Relaxed structures: P4/mmm TiAl(101) on I-42d CuGaS2(103)

7 cells of TiAl(101) on 2 of CuGaS2(103), with [1-3-1] along [3-1-1]; the film is strained by +3.5% and +0.7% in the plane and −0.5% along its normal. The learned potential PET-MAD placed the film on the substrate, for up to three pairs of terminations. DFT then relaxed up to 6 Å on each side of the interface, with the rest of the substrate held and the rest of the film rigid, and the same atoms of each slab alone.

The interface (35 Al, 32 Cu, 32 Ga, 64 S and 35 Ti atoms), relaxed in r2SCAN+rVV10:
198
Lattice="2.6528 9.5236 0 -10.611 0 0 0 0 48" pbc="T T F"
S -6.769 0.803 7.148
S -1.463 0.803 7.148
S -3.984 6.67 7.967
S 1.322 6.67 7.967
Ga -3.12 8.774 8.163
Ga 2.185 8.774 8.163
S -9.267 3.039 8.874
S -3.961 3.039 8.874
Cu -7.781 1.152 9.115
Cu -2.476 1.152 9.115
Ga -8.309 5.022 9.07
Ga -3.004 5.022 9.07
S -6.655 8.917 9.6
S -1.349 8.917 9.6
Cu -5.209 7.101 9.874
Cu 0.097 7.101 9.874
S -6.535 5.278 10.393
S -1.229 5.278 10.393
Ga -5.304 3.321 10.673
Ga 0.002 3.321 10.673
S -6.664 1.549 11.081
S -1.358 1.549 11.081
Ga -7.932 9.28 11.451
Ga -2.627 9.28 11.451
S -3.982 7.458 11.794
S 1.323 7.458 11.794
Cu -7.978 5.607 12.146
Cu -2.672 5.607 12.146
S -9.297 3.783 12.53
S -3.991 3.783 12.53
Cu -7.958 1.97 12.905
Cu -2.653 1.97 12.905
S -9.285 0.145 13.271
S -3.979 0.145 13.271
Ga -5.306 7.84 13.634
Ga 0 7.84 13.634
S -6.634 6.013 13.998
S -1.329 6.013 13.998
Ga -5.306 4.187 14.362
Ga 0 4.187 14.362
S -6.632 2.358 14.725
S -1.326 2.358 14.725
Cu -5.306 0.533 15.091
Cu 0 0.533 15.091
S -3.977 8.23 15.455
S 1.329 8.23 15.455
Cu -7.958 6.403 15.819
Cu -2.653 6.403 15.819
S -9.285 4.579 16.185
S -3.979 4.579 16.185
Ga -7.958 2.75 16.548
Ga -2.653 2.75 16.548
S -9.287 0.923 16.912
S -3.982 0.923 16.912
Ga -5.306 8.62 17.276
Ga 0 8.62 17.276
S -6.632 6.791 17.639
S -1.326 6.791 17.639
Cu -5.305 4.967 18.005
Cu 0 4.967 18.005
S -6.629 3.14 18.369
S -1.324 3.14 18.369
Cu -5.306 1.313 18.733
Cu 0 1.313 18.733
S -3.979 9.012 19.099
S 1.326 9.012 19.099
Ga -7.958 7.183 19.462
Ga -2.653 7.183 19.462
S -3.982 5.357 19.826
S 1.324 5.357 19.826
Ga -7.958 3.53 20.191
Ga -2.653 3.53 20.191
S -9.285 1.701 20.554
S -3.979 1.701 20.554
Cu -5.306 9.4 20.919
Cu 0 9.4 20.919
S -6.629 7.573 21.284
S -1.324 7.573 21.284
Cu -5.306 5.747 21.648
Cu 0 5.747 21.648
S -6.632 3.922 22.013
S -1.326 3.922 22.013
Ga -5.306 2.093 22.376
Ga 0 2.093 22.376
S -6.634 0.267 22.741
S -1.329 0.267 22.741
Ga -7.958 7.963 23.105
Ga -2.653 7.963 23.105
S -3.979 6.135 23.468
S 1.326 6.135 23.468
Cu -7.958 4.31 23.833
Cu -2.653 4.31 23.833
S -9.282 2.483 24.198
S -3.977 2.483 24.198
Cu -7.958 0.657 24.562
Cu -2.653 0.657 24.562
S -1.291 8.318 24.91
S -6.621 8.352 24.906
Ga -5.274 6.543 25.336
Ga 0.065 6.515 25.375
S -6.637 4.723 25.671
S -1.359 4.728 25.73
Ga -5.33 2.892 25.983
Ga -0.074 2.866 25.956
S -6.524 0.97 26.265
S -1.31 1.008 26.34
Cu -8.008 8.642 26.692
Cu -2.616 8.623 26.762
S 1.377 6.815 27.236
S -4.029 6.916 27.215
Cu -7.891 5.023 27.557
Cu -2.627 5.176 27.583
S -9.222 3.15 27.682
S -4.019 3.315 27.803
Ga -7.985 1.295 27.949
Ga -2.686 1.496 28.106
S -1.033 9.006 28.335
S -6.556 9.008 28.419
Ga -4.796 7.637 29.389
Ga 0.748 7.734 29.387
Cu -9.217 4.03 29.745
S -6.985 4.868 29.739
Cu -2.716 8.988 29.743
Cu -0.247 0.047 29.847
S -6.573 1.49 29.769
S -1.366 2.392 29.762
Cu -5.147 3.334 29.778
S -2.134 5.649 29.816
Ti -2.639 3.978 31.492
Al -0.481 6.059 31.495
Ti -7.519 2.756 31.627
Ti -3.393 6.836 31.553
Ti -6.815 0.001 31.749
Ti -1.836 1.198 31.733
Al -5.375 4.81 31.712
Ti -8.292 5.445 31.673
Al -1.238 8.808 31.727
Al -9.569 0.667 31.838
Al -4.587 1.984 31.78
Al 0.302 3.337 31.751
Al -6.2 7.49 31.771
Ti 1.522 8.097 31.823
Ti -1.009 4.492 33.883
Al -3.834 5.146 33.917
Ti -6.681 5.839 33.946
Ti -1.752 7.181 33.917
Ti -5.186 0.398 34.001
Al -8.04 1.105 33.985
Ti -0.276 1.776 34.012
Al -3.099 2.464 33.953
Ti -5.962 3.115 33.973
Al -8.791 3.809 33.974
Al 1.067 6.483 33.999
Al -4.604 7.864 33.967
Ti -7.445 8.575 34.036
Al 0.283 9.234 34.019
Al -0.805 0.14 36.268
Ti -3.647 0.82 36.268
Al -6.49 1.5 36.268
Ti -9.332 2.181 36.268
Al -1.563 2.861 36.268
Ti -4.405 3.541 36.268
Al -7.248 4.221 36.268
Ti 0.521 4.902 36.268
Al -2.321 5.582 36.268
Ti -5.163 6.262 36.268
Al -8.006 6.942 36.268
Ti -0.237 7.623 36.268
Al -3.079 8.303 36.268
Ti -5.921 8.983 36.268
Ti -2.083 1.252 38.54
Ti -7.767 2.612 38.54
Ti -2.841 3.973 38.54
Ti -8.525 5.333 38.54
Ti -3.598 6.694 38.54
Ti 1.328 8.054 38.54
Ti -4.356 9.415 38.54
Al -9.854 0.57 38.564
Al -4.927 1.93 38.564
Al -0.001 3.291 38.564
Al -5.685 4.652 38.564
Al -0.758 6.012 38.564
Al -6.443 7.372 38.564
Al -1.516 8.733 38.564
Ti -5.441 0.322 40.79
Ti -0.515 1.683 40.79
Ti -6.199 3.043 40.79
Ti -1.273 4.404 40.79
Ti -6.957 5.764 40.79
Ti -2.03 7.125 40.79
Ti -7.715 8.485 40.79
Al -8.31 0.999 40.903
Al -3.384 2.359 40.903
Al -9.068 3.72 40.903
Al -4.142 5.08 40.903
Al 0.785 6.441 40.903
Al -4.9 7.801 40.903
Al 0.027 9.162 40.903

The strained slab of P4/mmm TiAl(101) alone (35 Al and 35 Ti atoms), relaxed in r2SCAN+rVV10:
70
Lattice="2.6528 9.5236 0 -10.611 0 0 0 0 22.4" pbc="T T F"
Al -9.543 0.635 6.576
Al -4.616 1.995 6.576
Al 0.31 3.356 6.576
Al -5.374 4.716 6.576
Al -0.447 6.077 6.576
Al -6.132 7.437 6.577
Al -1.206 8.798 6.576
Ti -1.808 1.308 6.682
Ti -7.493 2.669 6.682
Ti -2.566 4.029 6.682
Ti -8.25 5.388 6.683
Ti -3.323 6.749 6.683
Ti 1.603 8.111 6.683
Ti -4.082 9.471 6.683
Ti -5.178 0.378 8.912
Al -8.024 1.058 8.899
Ti -0.252 1.738 8.911
Al -3.097 2.418 8.899
Ti -5.936 3.099 8.911
Al -8.782 3.779 8.9
Ti -1.01 4.459 8.911
Al -3.855 5.139 8.899
Ti -6.694 5.82 8.911
Al 1.072 6.5 8.899
Ti -1.767 7.18 8.911
Al -4.612 7.86 8.899
Ti -7.451 8.541 8.911
Al 0.314 9.221 8.899
Al -0.789 0.126 11.198
Ti -3.631 0.806 11.198
Al -6.474 1.486 11.198
Ti -9.316 2.166 11.198
Al -1.547 2.847 11.198
Ti -4.39 3.527 11.198
Al -7.232 4.207 11.198
Ti 0.537 4.888 11.198
Al -2.305 5.568 11.198
Ti -5.147 6.248 11.198
Al -7.99 6.928 11.198
Ti -0.221 7.608 11.198
Al -3.063 8.289 11.198
Ti -5.905 8.969 11.198
Al -9.838 0.556 13.494
Ti -2.067 1.238 13.47
Al -4.911 1.916 13.494
Ti -7.751 2.598 13.47
Al 0.015 3.277 13.494
Ti -2.825 3.958 13.47
Al -5.669 4.637 13.494
Ti -8.509 5.319 13.47
Al -0.743 5.998 13.494
Ti -3.583 6.679 13.47
Al -6.427 7.358 13.494
Ti 1.344 8.04 13.47
Al -1.5 8.719 13.494
Ti -4.341 9.401 13.47
Ti -5.425 0.308 15.72
Ti -0.499 1.668 15.72
Ti -6.183 3.029 15.72
Ti -1.257 4.389 15.72
Ti -6.941 5.75 15.72
Ti -2.015 7.11 15.72
Ti -7.699 8.471 15.72
Al -8.294 0.985 15.833
Al -3.368 2.345 15.833
Al -9.053 3.706 15.833
Al -4.126 5.066 15.833
Al 0.801 6.427 15.833
Al -4.884 7.787 15.833
Al 0.043 9.148 15.833

The interface (35 Al, 32 Cu, 32 Ga, 64 S and 35 Ti atoms), relaxed in r2SCAN+rVV10:
198
Lattice="2.6528 9.5236 0 -10.611 0 0 0 0 48" pbc="T T F"
S -6.935 8.848 7.294
S -1.63 8.848 7.294
Cu -8.079 0.661 7.92
Cu -2.773 0.661 7.92
S -6.723 5.256 7.911
S -1.418 5.256 7.911
Cu -5.733 7.234 8.314
Cu -0.427 7.234 8.314
Ga -5.716 3.707 8.997
Ga -0.41 3.707 8.997
S -6.577 1.616 9.08
S -1.271 1.616 9.08
Ga -7.889 9.225 9.27
Ga -2.584 9.225 9.27
S -3.973 7.414 9.701
S 1.332 7.414 9.701
Cu -7.764 5.596 9.907
Cu -2.459 5.596 9.907
S -9.286 3.845 10.438
S -3.98 3.845 10.438
Cu -8.031 1.969 10.838
Cu -2.725 1.969 10.838
S -9.305 0.111 11.186
S -4 0.111 11.186
Ga -5.286 7.828 11.523
Ga 0.02 7.828 11.523
S -6.65 6.007 11.886
S -1.345 6.007 11.886
Ga -5.303 4.203 12.291
Ga 0.003 4.203 12.291
S -6.632 2.358 12.634
S -1.326 2.358 12.634
Cu -5.306 0.533 12.999
Cu 0 0.533 12.999
S -3.977 8.23 13.364
S 1.329 8.23 13.364
Cu -7.958 6.403 13.728
Cu -2.653 6.403 13.728
S -9.285 4.579 14.094
S -3.979 4.579 14.094
Ga -7.958 2.75 14.456
Ga -2.653 2.75 14.456
S -9.287 0.923 14.821
S -3.982 0.923 14.821
Ga -5.306 8.62 15.185
Ga 0 8.62 15.185
S -6.632 6.791 15.548
S -1.326 6.791 15.548
Cu -5.305 4.967 15.913
Cu 0 4.967 15.913
S -6.629 3.14 16.278
S -1.324 3.14 16.278
Cu -5.306 1.313 16.642
Cu 0 1.313 16.642
S -3.979 9.012 17.008
S 1.326 9.012 17.008
Ga -7.958 7.183 17.371
Ga -2.653 7.183 17.371
S -3.982 5.357 17.735
S 1.324 5.357 17.735
Ga -7.958 3.53 18.099
Ga -2.653 3.53 18.099
S -9.285 1.701 18.462
S -3.979 1.701 18.462
Cu -5.306 9.4 18.828
Cu 0 9.4 18.828
S -6.629 7.573 19.192
S -1.324 7.573 19.192
Cu -5.306 5.747 19.556
Cu 0 5.747 19.556
S -6.632 3.922 19.922
S -1.326 3.922 19.922
Ga -5.306 2.093 20.285
Ga 0 2.093 20.285
S -6.634 0.267 20.649
S -1.329 0.267 20.649
Ga -7.958 7.963 21.013
Ga -2.653 7.963 21.013
S -3.979 6.135 21.376
S 1.326 6.135 21.376
Cu -7.958 4.31 21.742
Cu -2.653 4.31 21.742
S -9.282 2.483 22.106
S -3.977 2.483 22.106
Cu -7.958 0.657 22.471
Cu -2.653 0.657 22.471
S -6.632 8.356 22.836
S -1.326 8.356 22.836
Ga -5.306 6.527 23.199
Ga 0 6.527 23.199
S -6.634 4.7 23.563
S -1.329 4.7 23.563
Ga -5.306 2.873 23.928
Ga 0 2.873 23.928
S -6.632 1.045 24.29
S -1.326 1.045 24.29
Cu -2.661 8.737 24.64
Cu -7.963 8.734 24.662
S -3.993 6.935 25.042
S 1.33 6.915 25.053
Cu -7.971 5.081 25.366
Cu -2.584 5.174 25.405
S -3.906 3.315 25.646
S -9.3 3.281 25.808
Ga -8.013 1.413 26.084
Ga -2.703 1.421 26.058
S -1.263 9.056 26.407
S -6.675 9.119 26.512
Ga -5.32 7.294 26.875
Ga 0.143 7.306 27.011
Cu -5.425 3.776 27.268
S -6.748 5.578 27.268
S -1.342 5.584 27.258
Cu -0.084 3.714 27.578
S -6.401 1.758 27.664
S -1.317 1.787 27.803
Cu -2.602 9.387 28.205
Cu 2.553 9.43 28.371
S -4.075 7.746 28.793
S -4.008 4.194 28.977
S 1.426 7.53 29.016
Ga -2.534 6.004 29.209
Ga -2.578 2.456 29.543
Ga -7.107 6.283 29.505
Ga -7.266 2.513 29.561
S -9.191 0.924 29.845
S 0.546 4.08 29.779
S -3.681 0.083 29.863
Ti -4.689 6.949 31.226
Ti 0.434 8.327 31.304
Ti -3.775 4.185 31.391
Ti 1.205 5.681 31.39
Ti -8.763 2.874 31.511
Al -0.95 3.542 31.543
Ti -7.917 0.067 31.615
Al -0.232 0.816 31.603
Al -6.643 4.86 31.597
Al -1.666 6.304 31.567
Al -2.486 8.977 31.624
Al -5.843 2.124 31.69
Al -7.365 7.703 31.683
Ti -3.022 1.489 31.794
Al -3.26 5.858 33.744
Al -7.461 1.781 33.83
Ti 0.275 2.446 33.784
Ti -5.37 3.796 33.804
Al -8.201 4.498 33.796
Ti -0.414 5.171 33.764
Ti -6.088 6.533 33.8
Al 1.675 7.202 33.787
Ti -1.112 7.885 33.804
Al -4.028 8.507 33.828
Al -1.738 0.352 33.867
Ti -4.652 1.038 33.904
Al -2.531 3.162 33.861
Ti -6.85 9.265 33.877
Ti -6.144 0.653 36.118
Al -8.986 1.333 36.118
Ti -1.218 2.013 36.118
Al -4.06 2.694 36.118
Ti -6.902 3.374 36.118
Al 0.867 4.054 36.118
Ti -1.976 4.734 36.118
Al -4.818 5.415 36.118
Ti -7.66 6.095 36.118
Al 0.109 6.775 36.118
Ti -2.733 7.455 36.118
Al -5.576 8.136 36.118
Ti 2.193 8.816 36.118
Al -0.649 9.496 36.118
Ti -7.709 0.221 38.39
Al 0.062 0.903 38.413
Ti -2.782 1.582 38.39
Al -5.622 2.264 38.413
Ti -8.467 2.942 38.39
Al -0.696 3.624 38.413
Ti -3.54 4.303 38.39
Al -6.38 4.984 38.413
Ti 1.386 5.663 38.39
Al -1.454 6.345 38.413
Ti -4.298 7.024 38.39
Al -7.138 7.706 38.413
Ti 0.628 8.384 38.39
Al -2.212 9.066 38.413
Ti -4.35 1.151 40.64
Ti 0.576 2.511 40.64
Ti -5.108 3.872 40.64
Ti -0.182 5.232 40.64
Ti -5.866 6.593 40.64
Ti -0.94 7.954 40.64
Ti -6.624 9.314 40.64
Al -1.481 0.474 40.752
Al -7.166 1.835 40.752
Al -2.239 3.195 40.752
Al -7.924 4.556 40.752
Al -2.997 5.916 40.752
Al 1.93 7.277 40.752
Al -3.755 8.637 40.752
